Relaxed structures: Cu9Al4 with Pt on 11 of 36 Cu sites and Zn on 6 of 16 Al sites

The cell and atoms relaxed within their starting symmetry. The learned potential PET-MAD chose the sites of any additives.

The crystal (Al10Cu25Pt11Zn6), relaxed in r2SCAN:
52
Lattice="8.7685 0.0145 0.0685 0.0143 8.8165 0.0502 0.0689 0.0508 8.8941" pbc="T T T"
Cu 0.034 3.104 0.115
Pt 5.74 8.788 0.109
Cu 5.938 5.823 0.191
Cu 2.784 2.995 0.28
Al 1.238 1.179 1.234
Al 7.514 7.497 1.292
Cu 4.292 4.474 1.447
Cu 7.32 1.466 1.51
Cu 1.524 7.301 1.465
Al 4.177 7.145 1.632
Zn 4.657 1.775 1.691
Al 7.262 4.215 1.791
Zn 1.672 4.716 1.773
Pt 2.944 0.171 2.804
Pt 0.21 2.829 2.922
Pt 5.99 6.02 2.909
Cu 5.867 8.715 2.915
Cu 2.908 2.933 2.974
Cu 8.707 6.025 3.068
Pt 8.693 8.715 3.094
Cu 5.317 3.548 3.584
Cu 3.483 5.405 3.599
Al 7.168 1.592 4.24
Al 1.69 7.369 4.307
Cu 4.466 1.387 4.465
Cu 1.392 4.479 4.483
Cu 7.517 4.522 4.578
Cu 4.486 7.55 4.582
Zn 1.811 1.61 4.784
Al 7.12 7.251 4.763
Cu 3.496 3.512 5.431
Cu 5.366 5.404 5.495
Cu 8.726 2.85 5.918
Pt 8.707 8.851 5.874
Pt 6.029 2.849 6.026
Cu 0.176 6.017 5.991
Cu 5.864 0.188 6.143
Pt 2.81 6.067 6.087
Cu 3.104 8.754 6.186
Zn 1.628 4.117 7.228
Al 7.281 4.645 7.256
Zn 4.16 1.776 7.421
Zn 4.696 7.145 7.38
Cu 7.26 7.279 7.415
Pt 1.475 1.454 7.603
Cu 4.371 4.469 7.592
Al 1.288 7.657 7.633
Al 7.606 1.355 7.714
Cu 2.853 5.95 8.774
Pt 6.098 3.085 8.857
Pt 0.083 5.784 8.866
Cu 3.172 8.75 8.936
